Relaxed structures: In0.8125Al0.1875As/In0.6875Al0.25Ga0.0625As0.9375P0.0625 on InP(001)

Each layer is strained to the substrate's lattice, and an alloy is one quasirandom cell.

A superlattice of the two layers (Al10As46Ga2In36P2), relaxed in r2SCAN:
96
Lattice="8.3226 0 0 0 8.3226 0 0 0 36.3563" pbc="T T T"
Al 4.196 4.153 0.744
In 8.282 4.213 0.746
In 4.194 0 0.752
In 8.275 8.276 0.847
As 2.181 4.187 2.147
As 6.135 4.261 2.278
As 2.108 8.308 2.302
As 6.196 8.222 2.433
In 2.12 2.134 3.773
In 6.207 2.126 3.819
In 2.13 6.196 3.819
Al 6.194 6.195 3.82
As 8.226 6.222 5.216
As 0.015 2.086 5.309
As 4.149 2.183 5.426
As 4.263 6.133 5.357
Al 4.173 4.172 6.85
In 8.311 4.179 6.847
In 4.172 8.304 6.85
In 8.31 8.292 6.842
As 2.183 4.173 8.292
As 6.138 4.159 8.31
As 2.086 8.312 8.417
As 6.235 8.319 8.437
In 2.121 2.125 9.944
In 6.207 2.123 9.945
In 2.121 6.198 9.944
In 6.203 6.195 9.947
As 8.316 2.115 11.474
As 0.001 6.199 11.457
As 4.175 2.185 11.595
As 4.161 6.133 11.579
In 4.176 8.31 13.038
In 8.301 8.309 12.986
Al 4.177 4.171 13.051
In 8.306 4.168 13.092
As 2.062 0.013 14.544
As 2.201 4.143 14.504
As 6.119 4.256 14.578
As 6.255 8.222 14.618
In 2.123 2.081 16.123
In 6.211 2.08 16.069
In 2.109 6.235 16.07
Al 6.216 6.239 16.062
As 8.221 6.198 17.485
As 8.306 2.115 17.613
As 4.265 6.333 17.574
As 4.192 1.98 17.721
In 4.195 4.202 19.109
Ga 4.204 8.27 19.106
In 8.294 8.282 19.075
In 8.281 4.196 19.181
As 2.182 8.293 20.509
As 6.153 8.215 20.615
As 2.109 4.165 20.661
As 6.203 4.256 20.768
In 6.174 2.028 22.149
Al 6.201 6.28 22.14
In 2.171 2.021 22.158
In 2.123 6.278 22.177
As 8.319 2.075 23.62
As 8.203 6.263 23.553
P 4.187 1.974 23.74
As 4.285 6.348 23.679
Al 4.215 0.036 25.12
In 4.214 4.133 25.126
In 8.248 4.184 25.16
In 8.259 8.315 25.165
As 2.188 8.322 26.493
As 2.087 4.167 26.621
As 6.123 0.013 26.706
As 6.209 4.161 26.834
In 2.118 2.036 28.129
Al 6.21 2.044 28.134
In 2.125 6.29 28.119
Al 6.202 6.29 28.124
As 8.216 2.045 29.532
As 8.226 6.288 29.513
As 4.275 1.986 29.648
As 4.264 6.347 29.633
In 4.211 4.175 31.1
In 8.262 4.172 31.052
Ga 4.217 8.318 31.108
In 8.272 0 31.16
As 2.206 0.031 32.528
As 2.066 4.139 32.566
As 6.249 4.255 32.717
As 6.116 8.245 32.678
Al 6.202 6.249 34.126
In 2.119 6.25 34.083
In 2.163 2.085 34.178
In 6.177 2.086 34.176
As 8.229 6.287 35.503
As 4.255 6.142 35.622
As 8.32 2.047 35.653
P 4.181 2.181 35.757
